Relaxed structures: P-3m1 La2O2S(01-11) on P4/nmm LaCuOSe(101)

4 cells of La2O2S(01-11) on 3 of LaCuOSe(101), with [10-1-1] along [10-1]; the film is strained by −2.1% and −4.9% in the plane and +2.9% along its normal. The learned potential PET-MAD placed the film on the substrate, for up to three pairs of terminations. DFT then relaxed up to 6 Å on each side of the interface, with the rest of the substrate held and the rest of the film rigid, and the same atoms of each slab alone.

The interface (30 Cu, 78 La, 78 O, 24 S and 30 Se atoms), relaxed in r2SCAN+rVV10:
240
Lattice="0 9.6371 0 -12.1277 0 0 0 0 50.4" pbc="T T F"
Se -12.123 3.301 6.838
Se -8.081 3.301 6.838
Se -4.038 3.301 6.838
O -8.086 6.851 7.455
O -4.044 6.851 7.455
O -0.001 6.851 7.455
Cu -10.103 2.529 7.783
Cu -6.061 2.529 7.783
Cu -2.018 2.529 7.783
La -10.114 5.767 7.881
La -6.072 5.767 7.881
La -2.029 5.767 7.881
La -8.087 8.778 8.753
La -4.045 8.778 8.753
La -0.002 8.778 8.753
O -10.107 7.721 9.22
O -6.065 7.721 9.22
O -2.022 7.721 9.22
Cu -12.123 2.937 9.323
Cu -8.08 2.937 9.323
Cu -4.037 2.937 9.323
Se -10.101 1.472 9.946
Se -6.058 1.472 9.946
Se -2.016 1.472 9.946
Se -8.085 5.095 10.48
Se -4.042 5.095 10.48
Se 0 5.095 10.48
Cu -10.108 3.709 11.073
Cu -6.065 3.709 11.073
Cu -2.023 3.709 11.073
O -8.085 8.502 11.073
O -4.043 8.502 11.073
O 0 8.502 11.073
La -10.107 7.404 11.62
La -6.065 7.404 11.62
La -2.022 7.404 11.62
La -8.085 0.853 12.403
La -4.043 0.853 12.403
La 0 0.853 12.403
Cu -8.085 4.55 12.921
Cu -4.043 4.55 12.921
Cu 0 4.55 12.921
O -10.106 9.368 12.921
O -6.064 9.368 12.921
O -2.021 9.368 12.921
Se -10.106 3.215 13.538
Se -6.064 3.215 13.538
Se -2.021 3.215 13.538
Se -8.085 6.732 14.139
Se -4.043 6.732 14.139
Se 0 6.732 14.139
O -8.085 0.579 14.756
O -4.043 0.579 14.756
O 0 0.579 14.756
Cu -10.106 5.398 14.756
Cu -6.064 5.398 14.756
Cu -2.021 5.398 14.756
La -10.106 9.095 15.274
La -6.064 9.095 15.274
La -2.021 9.095 15.274
La -8.085 2.549 16.072
La -4.043 2.549 16.072
La 0 2.549 16.072
O -10.106 1.427 16.591
O -6.064 1.427 16.591
O -2.021 1.427 16.591
Cu -8.085 6.246 16.591
Cu -4.043 6.246 16.591
Cu 0 6.246 16.591
Se -10.106 4.911 17.207
Se -6.064 4.911 17.207
Se -2.021 4.911 17.207
Se -8.085 8.428 17.809
Se -4.043 8.428 17.809
Se 0 8.428 17.809
O -8.085 2.275 18.425
O -4.043 2.275 18.425
O 0 2.275 18.425
Cu -10.106 7.093 18.425
Cu -6.064 7.093 18.425
Cu -2.021 7.093 18.425
La -10.106 1.153 18.944
La -6.064 1.153 18.944
La -2.021 1.153 18.944
La -8.053 4.189 19.811
La -4.075 4.182 19.8
La -0.006 4.173 19.831
Cu -8.103 7.912 20.236
Cu -4.031 7.878 20.218
O -10.099 3.118 20.349
Cu 0 7.933 20.276
O -6.072 3.084 20.351
O -2.03 3.098 20.358
Se -10.14 6.498 20.841
Se -6.058 6.512 20.808
Se -1.998 6.481 20.872
Se -12.121 0.602 21.287
Se -4.037 0.559 21.329
Se -8.107 0.509 21.47
Cu -2.077 8.729 21.74
Cu -10.053 8.738 21.819
Cu -6.056 8.696 21.788
O -4.085 3.909 22.213
O -0.027 3.766 22.334
O -8.055 3.969 22.276
La -2.108 2.673 22.721
La -10.006 2.807 22.726
La -6.046 2.988 22.958
Cu -0.093 9.035 23.216
La -3.969 5.938 23.403
La -8.15 6.09 23.406
Cu -3.959 9.11 23.416
La -0.082 5.526 23.745
Cu -8.274 0.172 23.926
O -6.063 5.236 23.986
O -2.207 4.536 24.089
O -10.077 4.691 24.181
Se -10.378 8.106 24.214
Se -6.113 8.627 24.185
Se -1.938 8.186 24.307
O -5.229 3.066 25.352
S -9.133 1.626 25.503
O -2.136 1.55 25.592
O -8.193 6.231 25.791
La -3.081 3.445 26.434
La -6.095 5.787 26.549
La -0.047 1.119 26.587
S -0.225 4.161 26.615
La -9.528 4.514 26.668
S -3.317 6.38 26.719
La -3.511 9.395 26.725
La -9.013 8.265 26.814
La -6.481 1.959 26.887
La -0.364 7.143 27.196
S -6.255 8.725 27.22
O -11.087 8.967 27.397
O -7.329 4.039 27.574
O -4.295 1.76 27.714
O -1.535 9.153 27.73
O -10.268 6.427 27.756
O -11.937 1.562 28.924
O -2.806 3.833 28.929
O -5.864 6.097 28.971
O -8.816 8.619 29.18
La -9.778 1.016 29.848
La -0.645 3.545 29.794
La -3.686 5.865 29.784
S -6.921 1.571 29.937
S -9.922 3.966 29.897
La -6.637 8.223 29.92
S -0.833 6.496 29.96
S -3.834 8.82 30.013
La -4.059 2.134 30.084
La -7.106 4.479 30.099
La -1.055 9.451 30.097
La -10.097 6.926 30.168
O -1.876 1.838 30.952
O -4.908 4.182 30.954
O -7.938 6.522 31.007
O -11.012 9.044 30.972
O -9.46 1.461 32.216
O -0.364 3.87 32.216
O -3.396 6.28 32.216
O -6.428 8.689 32.216
La -7.278 1.115 33.037
La -10.309 3.525 33.037
La -1.214 5.934 33.037
La -4.246 8.343 33.037
S -4.445 1.647 33.198
S -7.477 4.057 33.198
S -10.509 6.466 33.198
S -1.413 8.875 33.198
La -1.608 2.176 33.359
La -4.64 4.585 33.359
La -7.672 6.995 33.359
La -10.704 9.404 33.359
O -11.555 1.829 34.183
O -2.459 4.238 34.183
O -5.491 6.647 34.183
O -8.523 9.056 34.183
O -7.019 1.481 35.431
O -10.051 3.89 35.431
O -0.955 6.299 35.431
O -3.987 8.709 35.431
La -4.837 1.135 36.252
La -7.869 3.544 36.252
La -10.901 5.954 36.252
La -1.805 8.363 36.252
S -2.005 1.667 36.414
S -5.037 4.076 36.414
S -8.069 6.486 36.414
S -11.101 8.895 36.414
La -11.296 2.196 36.574
La -2.2 4.605 36.574
La -5.232 7.014 36.574
La -8.264 9.423 36.574
O -9.114 1.848 37.399
O -0.018 4.258 37.399
O -3.05 6.667 37.399
O -6.082 9.076 37.399
O -4.579 1.5 38.646
O -7.611 3.909 38.646
O -10.643 6.319 38.646
O -1.547 8.728 38.646
La -2.39 1.164 39.421
La -5.422 3.573 39.421
La -8.454 5.983 39.421
La -11.486 8.392 39.421
S -11.683 1.71 39.59
S -2.588 4.119 39.59
S -5.62 6.528 39.59
S -8.652 8.937 39.59
La -8.855 2.245 39.8
La -11.887 4.654 39.8
La -2.791 7.064 39.8
La -5.823 9.473 39.8
O -6.67 1.903 40.61
O -9.702 4.313 40.61
O -0.606 6.722 40.61
O -3.638 9.131 40.61
O -2.106 1.574 41.732
O -5.138 3.983 41.732
O -8.17 6.393 41.732
O -11.202 8.802 41.732
La -12.069 1.203 42.538
La -2.973 3.612 42.538
La -6.005 6.022 42.538
La -9.037 8.431 42.538
S -9.265 1.719 42.968
La -6.39 2.332 42.982
S -0.169 4.128 42.968
La -9.422 4.741 42.982
S -3.201 6.537 42.968
La -0.327 7.15 42.982
S -6.233 8.947 42.968
La -3.359 9.559 42.982
O -4.19 2.012 43.608
O -7.222 4.421 43.608
O -10.254 6.83 43.608
O -1.158 9.239 43.608

The strained slab of P-3m1 La2O2S(01-11) alone (48 La, 48 O and 24 S atoms), relaxed in r2SCAN+rVV10:
120
Lattice="0 9.6371 0 -12.1277 0 0 0 0 30.72" pbc="T T F"
O -2.299 1.247 6.511
O -5.331 3.656 6.511
O -8.363 6.066 6.511
O -11.395 8.475 6.511
La -0.102 0.922 7.155
S -9.361 1.532 7.21
La -3.135 3.332 7.156
S -0.265 3.941 7.211
La -6.166 5.741 7.155
S -3.297 6.35 7.21
La -9.198 8.15 7.155
S -6.329 8.759 7.211
La -6.548 2.05 7.588
La -9.58 4.459 7.587
La -0.484 6.868 7.587
La -3.516 9.277 7.587
O -4.38 1.682 8.4
O -7.412 4.091 8.4
O -10.443 6.5 8.4
O -1.348 8.909 8.4
O -11.934 1.366 9.53
O -2.838 3.776 9.53
O -5.87 6.185 9.53
O -8.902 8.594 9.53
La -9.751 1.024 10.345
La -0.656 3.434 10.345
La -3.688 5.843 10.345
La -6.72 8.252 10.345
S -6.921 1.564 10.551
S -9.953 3.974 10.551
S -0.857 6.383 10.551
S -3.889 8.792 10.551
La -4.086 2.105 10.727
La -7.118 4.515 10.727
La -10.15 6.924 10.726
La -1.054 9.333 10.727
O -1.893 1.769 11.525
O -4.925 4.179 11.525
O -7.957 6.588 11.525
O -10.989 8.997 11.525
O -9.487 1.425 12.767
O -0.391 3.834 12.767
O -3.423 6.243 12.767
O -6.455 8.653 12.767
La -7.304 1.079 13.588
La -10.336 3.489 13.588
La -1.241 5.898 13.588
La -4.272 8.307 13.588
S -4.472 1.611 13.75
S -7.504 4.021 13.75
S -10.536 6.43 13.75
S -1.44 8.839 13.75
La -1.635 2.14 13.911
La -4.667 4.549 13.911
La -7.699 6.958 13.911
La -10.731 9.368 13.911
O -11.582 1.792 14.735
O -2.486 4.202 14.735
O -5.518 6.611 14.735
O -8.55 9.02 14.735
O -7.046 1.444 15.983
O -10.078 3.854 15.983
O -0.982 6.263 15.983
O -4.014 8.672 15.983
La -4.864 1.099 16.804
La -7.896 3.508 16.804
La -10.928 5.917 16.804
La -1.832 8.327 16.804
S -2.032 1.631 16.965
S -5.064 4.04 16.965
S -8.096 6.449 16.965
S -11.128 8.859 16.965
La -11.323 2.159 17.126
La -2.227 4.569 17.126
La -5.259 6.978 17.126
La -8.291 9.387 17.126
O -9.141 1.812 17.95
O -0.045 4.221 17.95
O -3.077 6.631 17.95
O -6.109 9.04 17.95
O -4.606 1.464 19.198
O -7.638 3.873 19.198
O -10.67 6.283 19.198
O -1.574 8.692 19.198
La -2.417 1.128 19.973
La -5.449 3.537 19.973
La -8.48 5.946 19.973
La -11.512 8.356 19.973
S -11.71 1.673 20.142
S -2.615 4.083 20.142
S -5.646 6.492 20.142
S -8.678 8.901 20.142
La -8.882 2.209 20.352
La -11.914 4.618 20.352
La -2.818 7.028 20.352
La -5.85 9.437 20.352
O -6.697 1.867 21.162
O -9.729 4.277 21.162
O -0.633 6.686 21.162
O -3.665 9.095 21.162
O -2.133 1.538 22.284
O -5.165 3.947 22.284
O -8.197 6.357 22.284
O -11.229 8.766 22.284
La -12.096 1.167 23.09
La -3 3.576 23.09
La -6.032 5.986 23.09
La -9.064 8.395 23.09
S -9.291 1.683 23.52
La -6.417 2.295 23.534
S -0.196 4.092 23.52
La -9.449 4.705 23.534
S -3.228 6.501 23.52
La -0.353 7.114 23.534
S -6.26 8.91 23.52
La -3.385 9.523 23.534
O -4.217 1.975 24.16
O -7.249 4.385 24.16
O -10.281 6.794 24.16
O -1.185 9.203 24.16

The interface (30 Cu, 78 La, 78 O, 24 S and 30 Se atoms), relaxed in r2SCAN+rVV10:
240
Lattice="0 9.6371 0 -12.1277 0 0 0 0 50.4" pbc="T T F"
La -12.124 8.889 6.734
La -8.082 8.889 6.734
La -4.039 8.889 6.734
O -10.103 7.917 6.987
O -6.06 7.917 6.987
O -2.018 7.917 6.987
Se -10.1 1.628 7.475
Se -6.058 1.628 7.475
Se -2.015 1.628 7.475
Cu -12.121 2.868 7.666
Cu -8.078 2.868 7.666
Cu -4.036 2.868 7.666
Se -12.125 5.173 8.226
Se -8.082 5.173 8.226
Se -4.04 5.173 8.226
O -12.124 8.547 8.906
O -8.082 8.547 8.906
O -4.039 8.547 8.906
Cu -10.102 3.904 8.969
Cu -6.06 3.904 8.969
Cu -2.017 3.904 8.969
La -10.106 7.362 9.364
La -6.063 7.362 9.364
La -2.021 7.362 9.364
La -8.085 0.87 10.266
La -4.043 0.87 10.266
La 0 0.87 10.266
Cu -12.119 4.587 10.649
Cu -8.077 4.587 10.649
Cu -4.034 4.587 10.649
O -10.105 9.367 10.719
O -6.062 9.367 10.719
O -2.02 9.367 10.719
Se -10.101 3.224 11.347
Se -6.058 3.224 11.347
Se -2.015 3.224 11.347
Se -8.085 6.732 11.944
Se -4.043 6.732 11.944
Se 0 6.732 11.944
O -8.085 0.579 12.56
O -4.043 0.579 12.56
O 0 0.579 12.56
Cu -10.106 5.398 12.56
Cu -6.064 5.398 12.56
Cu -2.021 5.398 12.56
La -10.106 9.095 13.079
La -6.064 9.095 13.079
La -2.021 9.095 13.079
La -8.085 2.549 13.877
La -4.043 2.549 13.877
La 0 2.549 13.877
O -10.106 1.427 14.395
O -6.064 1.427 14.395
O -2.021 1.427 14.395
Cu -8.085 6.246 14.395
Cu -4.043 6.246 14.395
Cu 0 6.246 14.395
Se -10.106 4.911 15.012
Se -6.064 4.911 15.012
Se -2.021 4.911 15.012
Se -8.085 8.428 15.613
Se -4.043 8.428 15.613
Se 0 8.428 15.613
O -8.085 2.275 16.23
O -4.043 2.275 16.23
O 0 2.275 16.23
Cu -10.106 7.093 16.23
Cu -6.064 7.093 16.23
Cu -2.021 7.093 16.23
La -10.106 1.153 16.748
La -6.064 1.153 16.748
La -2.021 1.153 16.748
La -8.085 4.244 17.547
La -4.043 4.244 17.547
La 0 4.244 17.547
O -10.106 3.123 18.065
O -6.064 3.123 18.065
O -2.021 3.123 18.065
Cu -8.085 7.941 18.065
Cu -4.043 7.941 18.065
Cu 0 7.941 18.065
Se -10.106 6.607 18.682
Se -6.064 6.607 18.682
Se -2.021 6.607 18.682
Se -8.097 0.468 19.276
Se -4.038 0.462 19.278
Se -0.01 0.462 19.292
O -8.104 3.949 19.911
O -4.018 3.952 19.913
O -0.004 3.967 19.905
Cu -10.12 8.75 20.044
Cu -6.08 8.742 20.031
Cu -2.038 8.75 20.061
La -10.109 2.822 20.384
La -6.061 2.809 20.364
La -2.018 2.819 20.378
La -12.118 5.975 21.213
La -8.079 5.94 21.285
La -4.043 5.946 21.29
Cu -8.12 9.386 21.644
O -10.177 4.798 21.732
O -6.051 4.77 21.656
O -1.956 4.821 21.734
Cu -4.059 9.4 21.653
Cu -0.031 9.431 21.677
Se -6.077 8.143 22.436
Se -10.129 8.125 22.458
Se -2.023 8.105 22.48
Cu -10.137 0.775 22.992
Cu -6.131 0.788 22.96
Cu -2.07 0.761 22.991
Se -8.134 2.043 23.112
Se -4.089 1.998 23.108
Se -0.051 1.981 23.193
O -8.014 5.388 23.592
O -4.074 5.37 23.647
La -6.057 4.325 23.883
La -2.032 4.386 23.944
La -10.06 4.413 23.971
O -12.084 5.365 24.173
O -10.99 3.236 26.148
O -2.13 5.408 26.192
O -8.086 0.704 26.315
O -5.071 7.943 26.258
La -5.882 0.384 26.773
La -11.987 5.296 26.815
La -2.897 7.596 26.763
S -6.048 3.444 26.852
S -9.104 5.783 26.904
S -3.014 0.995 26.972
La -8.879 2.754 26.956
S -0.042 8.24 26.986
La -0.188 1.545 27.101
La -9.334 8.728 27.248
La -6.297 6.372 27.337
La -3.281 3.87 27.472
O -10.225 1.157 28.079
O -1.035 3.538 28.051
O -4.122 5.959 28.112
O -7.162 8.376 28.099
O -5.614 0.868 29.208
O -2.595 8.054 29.208
O -8.62 3.232 29.276
O -11.662 5.667 29.256
La -3.416 0.484 30.027
La -0.402 7.742 30.035
La -6.452 2.896 30.098
La -9.493 5.323 30.063
S -0.602 1.044 30.228
S -9.687 8.266 30.241
S -3.612 3.452 30.314
S -6.655 5.857 30.264
La -9.909 1.563 30.43
La -0.763 3.989 30.416
La -3.814 6.418 30.44
La -6.854 8.822 30.414
O -7.697 1.244 31.242
O -10.716 3.651 31.234
O -1.626 6.063 31.228
O -4.666 8.485 31.227
O -3.149 0.912 32.481
O -6.181 3.321 32.481
O -9.213 5.731 32.481
O -0.117 8.14 32.481
La -0.967 0.567 33.302
La -3.999 2.976 33.302
La -7.031 5.385 33.302
La -10.063 7.794 33.302
S -10.262 1.099 33.464
S -1.167 3.508 33.464
S -4.199 5.917 33.464
S -7.23 8.326 33.464
La -7.426 1.627 33.624
La -10.457 4.036 33.624
La -1.362 6.446 33.624
La -4.394 8.855 33.624
O -5.244 1.28 34.449
O -8.276 3.689 34.449
O -11.308 6.098 34.449
O -2.212 8.508 34.449
O -0.709 0.932 35.696
O -3.741 3.341 35.696
O -6.773 5.75 35.696
O -9.805 8.16 35.696
La -10.654 0.586 36.517
La -1.559 2.995 36.517
La -4.59 5.405 36.517
La -7.622 7.814 36.517
S -7.822 1.118 36.679
S -10.854 3.527 36.679
S -1.758 5.937 36.679
S -4.79 8.346 36.679
La -4.985 1.647 36.839
La -8.017 4.056 36.839
La -11.049 6.465 36.839
La -1.953 8.874 36.839
O -2.804 1.299 37.664
O -5.836 3.709 37.664
O -8.868 6.118 37.664
O -11.899 8.527 37.664
O -10.396 0.951 38.911
O -1.3 3.361 38.911
O -4.332 5.77 38.911
O -7.364 8.179 38.911
La -8.207 0.615 39.686
La -11.239 3.025 39.686
La -2.143 5.434 39.686
La -5.175 7.843 39.686
S -5.373 1.161 39.855
S -8.405 3.57 39.855
S -11.437 5.979 39.855
S -2.341 8.389 39.855
La -2.544 1.696 40.066
La -5.576 4.106 40.066
La -8.608 6.515 40.066
La -11.64 8.924 40.066
O -0.36 1.355 40.875
O -3.392 3.764 40.875
O -6.423 6.173 40.875
O -9.456 8.582 40.875
O -7.923 1.025 41.997
O -10.955 3.435 41.997
O -1.859 5.844 41.997
O -4.891 8.253 41.997
La -5.758 0.654 42.803
La -8.79 3.063 42.803
La -11.822 5.473 42.803
La -2.726 7.882 42.803
S -2.954 1.17 43.233
La -0.08 1.783 43.248
S -5.986 3.579 43.233
La -3.112 4.192 43.248
S -9.018 5.988 43.233
La -6.144 6.601 43.248
S -12.05 8.398 43.233
La -9.176 9.01 43.248
O -10.007 1.463 43.874
O -0.911 3.872 43.874
O -3.943 6.281 43.874
O -6.975 8.691 43.874
